Relaxed crystal structures

Hf2MoTl (P4/mmm), relaxed in r2SCAN:
{"group": "P4/mmm", "cell": {"a": 3.463, "c": 6.736}, "sites": [["Hf", "2g", 0, 0, 0.2228], ["Mo", "1c", 0.5, 0.5, 0], ["Tl", "1d", 0.5, 0.5, 0.5]]}

Hf2MoTl (Fm-3m), relaxed in r2SCAN:
{"group": "Fm-3m", "cell": {"a": 6.83}, "sites": [["Hf", "8c", 0.25, 0.25, 0.25], ["Mo", "4a", 0, 0, 0], ["Tl", "4b", 0.5, 0.5, 0.5]]}

Hf2ZrAs (P42/n), relaxed in r2SCAN:
{"group": "P4_2/n", "origin": 2, "cell": {"a": 10.914, "c": 5.421}, "sites": [["Hf", "8g", 0.1679, 0.6443, 0.718], ["Zr", "8g", 0.1097, 0.2769, 0.5333], ["Hf", "8g", 0.0685, 0.5344, 0.2421], ["As", "8g", 0.0431, 0.2908, 0.0378]]}
